Relaxed structures from a DFT study of Si substituting for Ni at the coincidence interface of NiAl(110) with two sheets of graphene

They can include metastable forms and reference structures, such as a clean host or a free molecule. Learned potentials proposed many of the starting structures, and made any amorphous part.

A periodic cell (Al54C80Ni53Si), relaxed in r2SCAN+rVV10 with the first 58 atoms held:
188
Lattice="8.5725 0 0 0 12.1234 0 -4.1205 0 20.717" pbc="T T T"
C -2.242 1.199 15.523
C -0.816 1.199 15.523
C 2.044 1.199 15.521
C 3.47 1.199 15.521
C -2.959 2.412 15.52
C -0.099 2.412 15.523
C 1.327 2.412 15.523
C 4.187 2.412 15.52
C -2.242 3.624 15.518
C -0.817 3.624 15.521
C 2.045 3.624 15.52
C 3.47 3.624 15.517
C -2.959 4.836 15.518
C -0.098 4.836 15.52
C 1.327 4.836 15.518
C 4.188 4.836 15.517
C -2.242 6.049 15.521
C -0.816 6.049 15.519
C 2.044 6.049 15.517
C 3.47 6.049 15.518
C -2.959 7.262 15.518
C -0.098 7.261 15.52
C 1.327 7.261 15.518
C 4.188 7.262 15.517
C -2.242 8.473 15.518
C -0.817 8.473 15.521
C 2.045 8.473 15.52
C 3.47 8.473 15.517
C -2.959 9.685 15.52
C -0.099 9.686 15.523
C 1.327 9.686 15.523
C 4.187 9.686 15.52
C -2.242 10.898 15.523
C -0.816 10.898 15.523
C 2.044 10.899 15.521
C 3.47 10.899 15.521
C -2.96 12.11 15.522
C -0.098 12.11 15.523
C 1.327 12.11 15.521
C 4.188 12.11 15.52
Al -2.02 2.006 19.077
Al 0.838 2.009 19.075
Al 3.696 2.007 19.075
Al -2.019 6.049 19.073
Al 0.839 6.049 19.079
Al 3.695 6.049 19.073
Al -2.02 10.091 19.077
Al 0.838 10.088 19.075
Al 3.696 10.09 19.075
Ni -3.449 4.03 19.255
Ni -0.593 4.028 19.253
Ni 2.267 4.027 19.254
Ni -3.449 8.068 19.255
Ni -0.593 8.07 19.253
Ni 2.267 8.07 19.254
Ni -3.45 12.11 19.255
Ni -0.588 12.11 19.254
Ni 2.263 12.11 19.255
Al 4.958 4.028 0.45
Al 4.958 8.069 0.45
Al 2.1 12.11 0.448
Al 4.958 12.11 0.448
Al 7.817 12.11 0.448
Ni 0.672 2.009 0.477
Ni 3.53 2.006 0.471
Ni 6.386 2.007 0.471
Al 2.102 4.029 0.451
Al 7.814 4.029 0.451
Ni 0.672 6.049 0.471
Ni 3.53 6.049 0.476
Ni 6.386 6.049 0.476
Al 2.102 8.069 0.451
Al 7.814 8.068 0.451
Ni 0.672 10.088 0.477
Ni 3.53 10.091 0.471
Ni 6.386 10.09 0.471
Al 2.103 2.009 2.478
Al 4.958 2.008 2.478
Al 7.814 2.009 2.478
Ni 0.672 4.032 2.464
Ni 3.533 4.026 2.47
Ni 6.384 4.027 2.47
Al 2.109 6.048 2.484
Al 4.958 6.048 2.486
Al 7.808 6.048 2.484
Ni 0.672 8.065 2.464
Ni 3.533 8.07 2.47
Ni 6.383 8.07 2.47
Al 2.103 10.088 2.478
Al 4.958 10.088 2.478
Al 7.814 10.088 2.478
Ni 0.672 12.11 2.473
Ni 3.531 12.11 2.457
Ni 6.386 12.11 2.457
Ni 0.672 1.985 4.493
Ni 3.531 2.007 4.498
Ni 6.386 2.007 4.499
Al -0.759 4.024 4.496
Al 2.103 4.024 4.496
Al 4.959 4.031 4.516
Ni 0.673 6.048 4.483
Ni 3.551 6.048 4.52
Ni 6.366 6.048 4.52
Al -0.759 8.072 4.496
Al 2.103 8.072 4.497
Al 4.959 8.065 4.517
Ni 0.672 10.111 4.493
Ni 3.532 10.089 4.499
Ni 6.386 10.09 4.498
Al -0.764 12.11 4.493
Al 2.109 12.11 4.493
Al 4.958 12.11 4.482
Al -0.766 1.998 6.512
Al 2.112 1.998 6.511
Al 4.958 2.028 6.505
Ni 0.672 4.01 6.494
Ni 3.515 4.056 6.543
Ni 6.404 4.056 6.544
Al -0.729 6.048 6.484
Al 2.075 6.048 6.486
Ni 3.514 8.04 6.543
Ni 6.404 8.04 6.544
Ni 0.672 8.086 6.494
Al -0.766 10.098 6.512
Al 2.111 10.099 6.511
Al 4.959 10.068 6.505
Ni 0.673 12.11 6.51
Ni 3.552 12.11 6.497
Ni 6.365 12.11 6.497
Al 4.959 6.048 6.619
Ni 0.674 1.963 8.412
Ni 3.574 1.984 8.434
Ni 6.342 1.987 8.434
Ni 0.675 10.134 8.412
Ni 3.574 10.113 8.435
Ni 6.342 10.11 8.434
Ni 3.335 6.049 8.483
Ni 6.586 6.047 8.48
Al -0.765 3.893 8.626
Al 2.112 3.897 8.619
Al 4.958 4.066 8.634
Al 4.959 8.03 8.633
Al -0.766 8.203 8.626
Al 2.111 8.2 8.62
Al -0.775 12.11 8.606
Al 2.119 12.11 8.611
Al 4.96 12.11 8.642
Si 0.668 6.048 8.797
C -1.612 0.019 12.181
C 1.249 0.019 12.178
C 2.674 0.019 12.178
C 5.535 0.019 12.182
C -0.894 1.232 12.183
C 0.53 1.232 12.181
C 3.392 1.232 12.182
C 4.817 1.232 12.184
C -1.613 2.443 12.187
C 1.249 2.444 12.188
C 2.673 2.444 12.188
C 5.536 2.443 12.188
C -0.894 3.656 12.191
C 0.531 3.656 12.194
C 3.392 3.656 12.193
C 4.817 3.656 12.19
C -1.613 4.869 12.197
C 1.249 4.868 12.201
C 2.674 4.868 12.196
C 5.535 4.869 12.196
C -0.895 6.081 12.204
C 0.53 6.081 12.203
C 3.393 6.081 12.195
C 4.816 6.081 12.198
C -1.613 7.293 12.198
C 1.249 7.294 12.201
C 2.674 7.294 12.196
C 5.535 7.293 12.196
C -0.894 8.506 12.192
C 0.531 8.506 12.194
C 3.392 8.507 12.193
C 4.817 8.506 12.19
C -1.613 9.719 12.186
C 1.25 9.719 12.188
C 2.673 9.719 12.188
C 5.536 9.719 12.188
C -0.894 10.93 12.183
C 0.53 10.93 12.181
C 3.393 10.93 12.182
C 4.817 10.93 12.184

A periodic cell (Al54C80Ni53Si), relaxed in r2SCAN+rVV10 with the first 58 atoms held:
188
Lattice="8.5725 0 0 0 12.1234 0 -4.1205 0 20.717" pbc="T T T"
C -2.242 1.199 15.523
C -0.816 1.199 15.523
C 2.044 1.199 15.521
C 3.47 1.199 15.521
C -2.959 2.412 15.52
C -0.099 2.412 15.523
C 1.327 2.412 15.523
C 4.187 2.412 15.52
C -2.242 3.624 15.518
C -0.817 3.624 15.521
C 2.045 3.624 15.52
C 3.47 3.624 15.517
C -2.959 4.836 15.518
C -0.098 4.836 15.52
C 1.327 4.836 15.518
C 4.188 4.836 15.517
C -2.242 6.049 15.521
C -0.816 6.049 15.519
C 2.044 6.049 15.517
C 3.47 6.049 15.518
C -2.959 7.262 15.518
C -0.098 7.261 15.52
C 1.327 7.261 15.518
C 4.188 7.262 15.517
C -2.242 8.473 15.518
C -0.817 8.473 15.521
C 2.045 8.473 15.52
C 3.47 8.473 15.517
C -2.959 9.685 15.52
C -0.099 9.686 15.523
C 1.327 9.686 15.523
C 4.187 9.686 15.52
C -2.242 10.898 15.523
C -0.816 10.898 15.523
C 2.044 10.899 15.521
C 3.47 10.899 15.521
C -2.96 12.11 15.522
C -0.098 12.11 15.523
C 1.327 12.11 15.521
C 4.188 12.11 15.52
Al -2.02 2.006 19.077
Al 0.838 2.009 19.075
Al 3.696 2.007 19.075
Al -2.019 6.049 19.073
Al 0.839 6.049 19.079
Al 3.695 6.049 19.073
Al -2.02 10.091 19.077
Al 0.838 10.088 19.075
Al 3.696 10.09 19.075
Ni -3.449 4.03 19.255
Ni -0.593 4.028 19.253
Ni 2.267 4.027 19.254
Ni -3.449 8.068 19.255
Ni -0.593 8.07 19.253
Ni 2.267 8.07 19.254
Ni -3.45 12.11 19.255
Ni -0.588 12.11 19.254
Ni 2.263 12.11 19.255
Al 2.101 12.111 0.447
Al 4.959 12.111 0.45
Al 7.814 12.111 0.448
Ni 0.672 2.007 0.471
Ni 3.529 2.007 0.472
Ni 6.387 2.01 0.478
Al 2.101 4.029 0.45
Al 4.956 4.029 0.45
Al 7.817 4.029 0.451
Ni 0.674 6.049 0.474
Ni 3.527 6.049 0.475
Ni 6.388 6.049 0.47
Al 2.1 8.07 0.451
Al 4.956 8.069 0.45
Al 7.817 8.069 0.451
Ni 0.672 10.091 0.472
Ni 3.529 10.091 0.472
Ni 6.386 10.088 0.478
Al 2.101 2.01 2.479
Al 4.957 2.01 2.479
Al 7.817 2.01 2.479
Ni 0.676 4.028 2.47
Ni 3.526 4.028 2.47
Ni 6.387 4.033 2.464
Al 2.101 6.05 2.484
Al 4.95 6.05 2.482
Al 7.824 6.05 2.482
Ni 0.675 8.072 2.471
Ni 3.526 8.072 2.47
Ni 6.387 8.066 2.465
Al 2.101 10.09 2.479
Al 4.956 10.089 2.479
Al 7.817 10.089 2.479
Ni 0.673 12.111 2.457
Ni 3.528 12.112 2.458
Ni 6.387 12.111 2.473
Ni 0.673 2.009 4.499
Ni 3.528 2.009 4.5
Ni 6.387 1.986 4.494
Al -0.755 4.026 4.497
Al 2.101 4.032 4.516
Al 4.957 4.025 4.497
Ni 0.694 6.05 4.516
Ni 3.508 6.05 4.516
Ni 6.387 6.05 4.479
Al -0.755 8.075 4.497
Al 2.101 8.068 4.516
Al 4.957 8.075 4.497
Ni 0.673 10.091 4.5
Ni 3.529 10.092 4.499
Ni 6.387 10.114 4.494
Al -0.749 12.112 4.494
Al 2.101 12.112 4.484
Al 4.951 12.111 4.494
Al -0.746 2.001 6.513
Al 2.101 2.03 6.505
Al 4.949 2.001 6.513
Ni 6.387 4.017 6.501
Ni 0.657 4.058 6.543
Ni 3.545 4.058 6.543
Al -0.78 6.05 6.477
Al 4.982 6.051 6.477
Ni 0.657 8.043 6.543
Ni 3.545 8.043 6.543
Ni 6.387 8.084 6.501
Al -0.747 10.1 6.513
Al 2.101 10.071 6.506
Al 4.948 10.1 6.513
Ni 0.695 12.112 6.499
Ni 3.507 12.112 6.499
Ni 6.387 12.112 6.512
Al 2.101 6.05 6.616
Ni 0.719 1.987 8.437
Ni 3.483 1.986 8.436
Ni 6.387 1.968 8.413
Ni 0.719 10.115 8.437
Ni 3.483 10.115 8.436
Ni 6.387 10.133 8.413
Ni 3.729 6.05 8.477
Ni 0.472 6.051 8.478
Al -0.743 3.895 8.628
Al 4.946 3.895 8.627
Al 2.101 4.072 8.63
Al 2.102 8.03 8.63
Al -0.744 8.206 8.628
Al 4.945 8.206 8.628
Al -0.741 12.112 8.608
Al 2.101 12.112 8.647
Al 4.943 12.112 8.609
Si 6.388 6.051 8.768
C -0.857 1.187 12.186
C 0.567 1.187 12.184
C 3.429 1.187 12.184
C 4.854 1.187 12.186
C -1.576 2.398 12.19
C 1.286 2.398 12.188
C 2.71 2.398 12.188
C 5.573 2.398 12.191
C -0.857 3.61 12.193
C 0.568 3.611 12.191
C 3.429 3.61 12.192
C 4.854 3.61 12.193
C -1.576 4.823 12.202
C 1.286 4.823 12.192
C 2.711 4.823 12.191
C 5.572 4.823 12.202
C -0.857 6.036 12.204
C 0.567 6.036 12.194
C 3.429 6.036 12.194
C 4.853 6.036 12.202
C -1.576 7.248 12.202
C 1.286 7.248 12.192
C 2.71 7.248 12.191
C 5.572 7.248 12.202
C -0.857 8.461 12.193
C 0.568 8.461 12.191
C 3.429 8.461 12.192
C 4.854 8.461 12.193
C -1.576 9.674 12.19
C 1.286 9.673 12.188
C 2.71 9.673 12.188
C 5.573 9.673 12.191
C -0.857 10.885 12.186
C 0.567 10.885 12.184
C 3.429 10.885 12.184
C 4.854 10.885 12.186
C -1.575 12.097 12.184
C 1.286 12.097 12.181
C 2.711 12.097 12.181
C 5.572 12.097 12.184

A periodic cell (Al54C80Ni53Si), relaxed in r2SCAN+rVV10 with the first 58 atoms held:
188
Lattice="8.5725 0 0 0 12.1234 0 -4.1205 0 20.717" pbc="T T T"
C -2.242 1.199 15.523
C -0.816 1.199 15.523
C 2.044 1.199 15.521
C 3.47 1.199 15.521
C -2.959 2.412 15.52
C -0.099 2.412 15.523
C 1.327 2.412 15.523
C 4.187 2.412 15.52
C -2.242 3.624 15.518
C -0.817 3.624 15.521
C 2.045 3.624 15.52
C 3.47 3.624 15.517
C -2.959 4.836 15.518
C -0.098 4.836 15.52
C 1.327 4.836 15.518
C 4.188 4.836 15.517
C -2.242 6.049 15.521
C -0.816 6.049 15.519
C 2.044 6.049 15.517
C 3.47 6.049 15.518
C -2.959 7.262 15.518
C -0.098 7.261 15.52
C 1.327 7.261 15.518
C 4.188 7.262 15.517
C -2.242 8.473 15.518
C -0.817 8.473 15.521
C 2.045 8.473 15.52
C 3.47 8.473 15.517
C -2.959 9.685 15.52
C -0.099 9.686 15.523
C 1.327 9.686 15.523
C 4.187 9.686 15.52
C -2.242 10.898 15.523
C -0.816 10.898 15.523
C 2.044 10.899 15.521
C 3.47 10.899 15.521
C -2.96 12.11 15.522
C -0.098 12.11 15.523
C 1.327 12.11 15.521
C 4.188 12.11 15.52
Al -2.02 2.006 19.077
Al 0.838 2.009 19.075
Al 3.696 2.007 19.075
Al -2.019 6.049 19.073
Al 0.839 6.049 19.079
Al 3.695 6.049 19.073
Al -2.02 10.091 19.077
Al 0.838 10.088 19.075
Al 3.696 10.09 19.075
Ni -3.449 4.03 19.255
Ni -0.593 4.028 19.253
Ni 2.267 4.027 19.254
Ni -3.449 8.068 19.255
Ni -0.593 8.07 19.253
Ni 2.267 8.07 19.254
Ni -3.45 12.11 19.255
Ni -0.588 12.11 19.254
Ni 2.263 12.11 19.255
Al 2.101 4.03 0.448
Al 4.956 4.028 0.446
Al 7.817 4.028 0.447
Al 2.101 12.111 0.448
Al 4.956 12.113 0.448
Al 7.816 12.113 0.446
Ni 0.675 2.008 0.474
Ni 3.526 2.009 0.477
Ni 6.386 2.009 0.493
Ni 0.673 6.05 0.47
Ni 3.527 6.052 0.469
Ni 6.388 6.052 0.47
Al 2.099 8.071 0.45
Al 4.959 8.07 0.452
Al 7.816 8.07 0.453
Ni 0.672 10.091 0.47
Ni 3.528 10.089 0.47
Ni 6.388 10.088 0.47
Al 2.1 2.01 2.485
Al 4.952 2.01 2.488
Al 7.822 2.01 2.486
Ni 0.674 4.031 2.461
Ni 3.525 4.031 2.462
Ni 6.388 4.027 2.459
Al 4.953 6.049 2.469
Al 2.099 6.053 2.481
Al 7.822 6.05 2.473
Ni 0.676 8.072 2.471
Ni 3.523 8.072 2.463
Ni 6.39 8.072 2.486
Al 2.099 10.091 2.481
Al 4.954 10.095 2.47
Al 7.822 10.093 2.473
Ni 0.674 12.111 2.461
Ni 3.525 12.113 2.462
Ni 6.388 12.117 2.459
Al -0.744 0.003 4.489
Al 4.947 0.009 4.487
Ni 0.678 2.013 4.514
Ni 3.518 2.012 4.519
Ni 6.39 2.012 4.513
Al -0.745 4.021 4.489
Al 2.098 4.04 4.492
Al 4.947 4.014 4.487
Ni 6.387 5.995 4.452
Ni 0.667 6.072 4.511
Ni 3.533 6.059 4.497
Al -0.778 8.073 4.512
Al 2.112 8.074 4.522
Al 4.971 8.073 4.49
Ni 0.667 10.076 4.51
Ni 3.534 10.088 4.497
Ni 6.386 10.151 4.454
Al 2.098 12.107 4.492
Ni 0.691 0.001 6.513
Ni 3.5 0.015 6.514
Al -0.754 2.014 6.531
Al 2.091 2.014 6.54
Al 4.96 2.013 6.532
Ni 0.689 4.027 6.513
Ni 3.501 4.012 6.514
Ni 6.394 4.039 6.492
Al -0.728 6.009 6.507
Al 4.916 5.968 6.494
Al 2.109 6.071 6.527
Ni 0.644 8.075 6.527
Ni 3.635 8.075 6.548
Al -0.726 10.141 6.508
Al 2.109 10.079 6.524
Al 4.915 10.183 6.495
Ni 6.394 12.11 6.492
Si 6.317 8.076 6.812
Ni 6.392 2.016 8.441
Ni 0.678 6.056 8.439
Ni 3.534 6.051 8.45
Ni 6.365 6.168 8.388
Ni 6.364 9.985 8.389
Ni 0.684 10.098 8.438
Ni 3.528 10.104 8.448
Ni 0.664 2.014 8.458
Ni 3.529 2.014 8.451
Al 2.099 4.038 8.633
Al 4.97 4.043 8.617
Al -0.771 4.055 8.614
Al 2.105 8.075 8.609
Al -0.772 12.097 8.611
Al 2.098 12.117 8.639
Al 4.971 12.108 8.615
Al -0.648 8.079 8.849
Al 4.836 8.079 8.934
C -0.876 1.194 12.181
C 0.548 1.194 12.178
C 3.41 1.194 12.179
C 4.834 1.194 12.181
C -1.596 2.406 12.18
C 1.267 2.406 12.18
C 2.691 2.406 12.18
C 5.553 2.406 12.181
C -0.877 3.618 12.183
C 0.548 3.618 12.183
C 3.41 3.618 12.184
C 4.834 3.618 12.183
C -1.595 4.831 12.191
C 1.267 4.83 12.189
C 2.691 4.83 12.189
C 5.553 4.831 12.192
C -0.876 6.042 12.201
C 0.548 6.043 12.197
C 3.41 6.043 12.198
C 4.834 6.042 12.202
C -1.595 7.254 12.204
C 1.267 7.255 12.202
C 2.691 7.255 12.202
C 5.553 7.254 12.205
C -0.877 8.468 12.2
C 0.549 8.468 12.201
C 3.408 8.468 12.203
C 4.834 8.468 12.199
C -1.596 9.681 12.199
C 1.267 9.681 12.197
C 2.69 9.681 12.198
C 5.554 9.682 12.2
C -0.876 10.893 12.191
C 0.548 10.892 12.188
C 3.41 10.892 12.189
C 4.834 10.893 12.192
C -1.595 12.105 12.184
C 1.266 12.105 12.181
C 2.691 12.105 12.18
C 5.553 12.105 12.184

A periodic cell (Al54C80Ni53Si), relaxed in r2SCAN+rVV10 with the first 58 atoms held:
188
Lattice="8.5725 0 0 0 12.1234 0 -4.1205 0 20.717" pbc="T T T"
C -2.242 1.199 15.523
C -0.816 1.199 15.523
C 2.044 1.199 15.521
C 3.47 1.199 15.521
C -2.959 2.412 15.52
C -0.099 2.412 15.523
C 1.327 2.412 15.523
C 4.187 2.412 15.52
C -2.242 3.624 15.518
C -0.817 3.624 15.521
C 2.045 3.624 15.52
C 3.47 3.624 15.517
C -2.959 4.836 15.518
C -0.098 4.836 15.52
C 1.327 4.836 15.518
C 4.188 4.836 15.517
C -2.242 6.049 15.521
C -0.816 6.049 15.519
C 2.044 6.049 15.517
C 3.47 6.049 15.518
C -2.959 7.262 15.518
C -0.098 7.261 15.52
C 1.327 7.261 15.518
C 4.188 7.262 15.517
C -2.242 8.473 15.518
C -0.817 8.473 15.521
C 2.045 8.473 15.52
C 3.47 8.473 15.517
C -2.959 9.685 15.52
C -0.099 9.686 15.523
C 1.327 9.686 15.523
C 4.187 9.686 15.52
C -2.242 10.898 15.523
C -0.816 10.898 15.523
C 2.044 10.899 15.521
C 3.47 10.899 15.521
C -2.96 12.11 15.522
C -0.098 12.11 15.523
C 1.327 12.11 15.521
C 4.188 12.11 15.52
Al -2.02 2.006 19.077
Al 0.838 2.009 19.075
Al 3.696 2.007 19.075
Al -2.019 6.049 19.073
Al 0.839 6.049 19.079
Al 3.695 6.049 19.073
Al -2.02 10.091 19.077
Al 0.838 10.088 19.075
Al 3.696 10.09 19.075
Ni -3.449 4.03 19.255
Ni -0.593 4.028 19.253
Ni 2.267 4.027 19.254
Ni -3.449 8.068 19.255
Ni -0.593 8.07 19.253
Ni 2.267 8.07 19.254
Ni -3.45 12.11 19.255
Ni -0.588 12.11 19.254
Ni 2.263 12.11 19.255
Al 2.101 12.11 0.446
Al 4.96 12.111 0.449
Al 7.814 12.11 0.447
Ni 0.672 2.006 0.471
Ni 3.53 2.006 0.472
Ni 6.388 2.009 0.474
Al 2.101 4.028 0.451
Al 4.958 4.029 0.451
Al 7.817 4.029 0.451
Ni 0.674 6.049 0.477
Ni 3.527 6.048 0.477
Ni 6.388 6.049 0.476
Al 2.101 8.069 0.45
Al 4.957 8.068 0.45
Al 7.817 8.068 0.451
Ni 0.672 10.09 0.47
Ni 3.53 10.091 0.472
Ni 6.388 10.089 0.475
Al 2.099 2.009 2.478
Al 4.961 2.009 2.476
Al 7.818 2.009 2.479
Ni 0.674 4.027 2.471
Ni 3.527 4.026 2.469
Ni 6.391 4.032 2.467
Al 2.102 6.048 2.489
Al 4.952 6.048 2.487
Al 7.824 6.048 2.488
Ni 0.676 8.069 2.469
Ni 3.527 8.07 2.469
Ni 6.389 8.066 2.465
Al 2.1 10.088 2.477
Al 4.959 10.087 2.475
Al 7.819 10.087 2.478
Ni 0.672 12.111 2.455
Ni 3.529 12.11 2.457
Ni 6.391 12.107 2.471
Ni 0.671 2.011 4.503
Ni 3.529 2.002 4.489
Ni 6.393 1.989 4.494
Al -0.761 4.024 4.508
Al 2.106 4.029 4.513
Al 4.962 4.026 4.494
Ni 0.692 6.043 4.525
Ni 3.511 6.049 4.525
Ni 6.391 6.05 4.491
Al -0.749 8.069 4.497
Al 2.101 8.064 4.514
Al 4.956 8.074 4.495
Ni 0.675 10.09 4.498
Ni 3.529 10.093 4.49
Ni 6.39 10.099 4.493
Al -0.748 12.11 4.495
Al 2.098 12.111 4.482
Al 4.957 12.105 4.487
Al -0.756 2 6.53
Al 2.114 2.023 6.504
Al 4.951 1.987 6.481
Ni 0.669 4.043 6.522
Ni 3.567 4.054 6.543
Al -0.775 6.043 6.501
Al 4.982 6.071 6.481
Ni 0.664 8.037 6.541
Ni 3.534 8.043 6.534
Ni 6.398 8.085 6.497
Al -0.743 10.102 6.514
Al 2.1 10.071 6.501
Al 4.951 10.091 6.512
Ni 0.693 12.116 6.501
Ni 3.517 12.107 6.493
Ni 6.384 12.112 6.506
Ni 6.356 4.03 6.554
Al 2.104 6.041 6.635
Ni 0.742 1.97 8.427
Ni 3.54 2.018 8.435
Ni 6.313 2.024 8.432
Ni 0.719 10.123 8.434
Ni 3.48 10.104 8.425
Ni 6.396 10.13 8.417
Si 4.904 3.875 8.514
Ni 0.458 6.035 8.505
Ni 3.792 5.965 8.509
Al -0.753 0.007 8.602
Al -0.684 3.864 8.614
Al 2.101 4.051 8.619
Al 2.107 8.018 8.628
Al -0.723 8.202 8.62
Al 4.927 8.197 8.62
Al 2.121 12.116 8.635
Al 4.946 12.095 8.601
Al 6.358 5.984 8.933
C -2.317 1.183 12.175
C 0.546 1.184 12.177
C 1.97 1.184 12.179
C 4.832 1.184 12.176
C -1.597 2.395 12.182
C -0.173 2.395 12.185
C 2.689 2.395 12.183
C 4.113 2.395 12.182
C -2.317 3.607 12.193
C 0.545 3.607 12.193
C 1.97 3.607 12.19
C 4.831 3.607 12.191
C -1.597 4.819 12.2
C -0.172 4.82 12.201
C 2.688 4.82 12.198
C 4.113 4.82 12.201
C -2.317 6.032 12.203
C 0.546 6.032 12.202
C 1.97 6.032 12.204
C 4.83 6.032 12.207
C -1.597 7.246 12.205
C -0.172 7.245 12.204
C 2.688 7.245 12.202
C 4.112 7.245 12.205
C -2.316 8.458 12.199
C 0.546 8.458 12.197
C 1.97 8.458 12.195
C 4.831 8.458 12.196
C -1.597 9.67 12.189
C -0.173 9.67 12.189
C 2.689 9.67 12.189
C 4.113 9.67 12.188
C -2.317 10.882 12.179
C 0.546 10.882 12.179
C 1.97 10.882 12.182
C 4.832 10.882 12.18
C -1.598 12.094 12.172
C -0.173 12.094 12.174
C 2.688 12.094 12.176
C 4.113 12.094 12.176

A periodic cell (Al54C80Ni54), relaxed in r2SCAN+rVV10 with the first 58 atoms held:
188
Lattice="8.5725 0 0 0 12.1234 0 -4.1205 0 20.717" pbc="T T T"
C -2.242 1.199 15.523
C -0.816 1.199 15.523
C 2.044 1.199 15.521
C 3.47 1.199 15.521
C -2.959 2.412 15.52
C -0.099 2.412 15.523
C 1.327 2.412 15.523
C 4.187 2.412 15.52
C -2.242 3.624 15.518
C -0.817 3.624 15.521
C 2.045 3.624 15.52
C 3.47 3.624 15.517
C -2.959 4.836 15.518
C -0.098 4.836 15.52
C 1.327 4.836 15.518
C 4.188 4.836 15.517
C -2.242 6.049 15.521
C -0.816 6.049 15.519
C 2.044 6.049 15.517
C 3.47 6.049 15.518
C -2.959 7.262 15.518
C -0.098 7.261 15.52
C 1.327 7.261 15.518
C 4.188 7.262 15.517
C -2.242 8.473 15.518
C -0.817 8.473 15.521
C 2.045 8.473 15.52
C 3.47 8.473 15.517
C -2.959 9.685 15.52
C -0.099 9.686 15.523
C 1.327 9.686 15.523
C 4.187 9.686 15.52
C -2.242 10.898 15.523
C -0.816 10.898 15.523
C 2.044 10.899 15.521
C 3.47 10.899 15.521
C -2.96 12.11 15.522
C -0.098 12.11 15.523
C 1.327 12.11 15.521
C 4.188 12.11 15.52
Al -2.02 2.006 19.077
Al 0.838 2.009 19.075
Al 3.696 2.007 19.075
Al -2.019 6.049 19.073
Al 0.839 6.049 19.079
Al 3.695 6.049 19.073
Al -2.02 10.091 19.077
Al 0.838 10.088 19.075
Al 3.696 10.09 19.075
Ni -3.449 4.03 19.255
Ni -0.593 4.028 19.253
Ni 2.267 4.027 19.254
Ni -3.449 8.068 19.255
Ni -0.593 8.07 19.253
Ni 2.267 8.07 19.254
Ni -3.45 12.11 19.255
Ni -0.588 12.11 19.254
Ni 2.263 12.11 19.255
Al 2.102 12.11 0.447
Al 4.959 12.111 0.449
Al 7.814 12.11 0.448
Ni 0.672 2.005 0.475
Ni 3.529 2.008 0.471
Ni 6.388 2.008 0.473
Al 2.099 4.028 0.451
Al 4.957 4.029 0.451
Al 7.819 4.029 0.452
Ni 0.672 6.05 0.482
Ni 3.527 6.049 0.479
Ni 6.389 6.048 0.478
Al 2.101 8.068 0.452
Al 4.957 8.066 0.452
Al 7.815 8.068 0.453
Ni 0.672 10.09 0.468
Ni 3.531 10.09 0.47
Ni 6.386 10.09 0.471
Al 2.102 2.007 2.483
Al 4.958 2.009 2.479
Al 7.817 2.007 2.483
Ni 0.675 4.026 2.476
Ni 3.524 4.026 2.467
Ni 6.391 4.027 2.461
Al 2.101 6.046 2.496
Al 4.956 6.045 2.492
Al 7.818 6.047 2.497
Ni 0.673 8.067 2.469
Ni 3.528 8.066 2.472
Ni 6.385 8.063 2.471
Al 2.101 10.087 2.475
Al 4.958 10.086 2.477
Al 7.815 10.086 2.474
Ni 0.672 12.108 2.456
Ni 3.531 12.109 2.458
Ni 6.386 12.109 2.467
Ni 0.675 2.003 4.51
Ni 3.535 2.004 4.511
Ni 6.385 1.997 4.508
Al -0.749 4.026 4.502
Al 2.098 4.029 4.517
Al 4.956 4.026 4.485
Ni 0.679 6.05 4.537
Ni 3.524 6.045 4.536
Ni 6.382 6.046 4.526
Al -0.759 8.067 4.497
Al 2.099 8.063 4.506
Al 4.956 8.065 4.5
Ni 0.669 10.088 4.489
Ni 3.53 10.082 4.497
Ni 6.386 10.094 4.498
Al -0.754 12.11 4.488
Al 2.102 12.108 4.48
Al 4.957 12.111 4.492
Al -0.75 1.994 6.522
Al 2.111 2.02 6.519
Al 4.961 2.032 6.536
Ni 3.519 4.04 6.503
Ni 6.411 4.025 6.46
Al -0.78 6.056 6.545
Ni 0.66 8.059 6.518
Ni 3.537 8.06 6.52
Ni 6.377 8.072 6.503
Al -0.752 10.096 6.507
Al 2.096 10.081 6.495
Al 4.952 10.099 6.515
Ni 0.689 12.113 6.491
Ni 3.52 12.114 6.484
Ni 6.387 12.107 6.496
Ni 0.662 4.046 6.561
Al 4.968 6.025 6.552
Al 2.097 6.055 6.591
Ni 6.373 1.942 8.433
Ni 0.715 2.013 8.434
Ni 3.544 2.009 8.437
Ni 0.7 10.12 8.422
Ni 3.47 10.132 8.417
Ni 6.407 10.123 8.417
Ni 5.025 4.016 8.464
Ni 0.566 6.026 8.487
Ni 3.615 6.107 8.483
Al 2.11 0.018 8.624
Al -0.79 3.905 8.597
Al 2.203 4.06 8.631
Al -0.739 8.149 8.605
Al 2.086 8.06 8.627
Al 4.908 8.222 8.624
Al -0.738 12.122 8.608
Al 4.944 12.093 8.599
Al 6.227 5.973 9.011
C -2.184 1.18 12.165
C 0.678 1.18 12.169
C 2.103 1.18 12.169
C 4.964 1.18 12.163
C -1.465 2.392 12.17
C -0.041 2.392 12.172
C 2.822 2.392 12.167
C 4.245 2.392 12.164
C -2.184 3.603 12.179
C 0.678 3.604 12.179
C 2.103 3.604 12.175
C 4.964 3.604 12.172
C -1.465 4.815 12.193
C -0.04 4.816 12.191
C 2.821 4.817 12.187
C 4.245 4.816 12.19
C -2.184 6.029 12.201
C 0.679 6.029 12.196
C 2.102 6.029 12.198
C 4.962 6.029 12.206
C -1.464 7.243 12.207
C -0.04 7.242 12.204
C 2.821 7.241 12.202
C 4.245 7.242 12.208
C -2.183 8.455 12.204
C 0.678 8.455 12.198
C 2.103 8.454 12.196
C 4.964 8.454 12.201
C -1.465 9.667 12.191
C -0.041 9.667 12.19
C 2.821 9.667 12.19
C 4.245 9.667 12.191
C -2.184 10.878 12.179
C 0.678 10.878 12.179
C 2.102 10.878 12.181
C 4.964 10.878 12.18
C -1.465 12.091 12.168
C -0.04 12.091 12.171
C 2.821 12.091 12.172
C 4.246 12.091 12.17
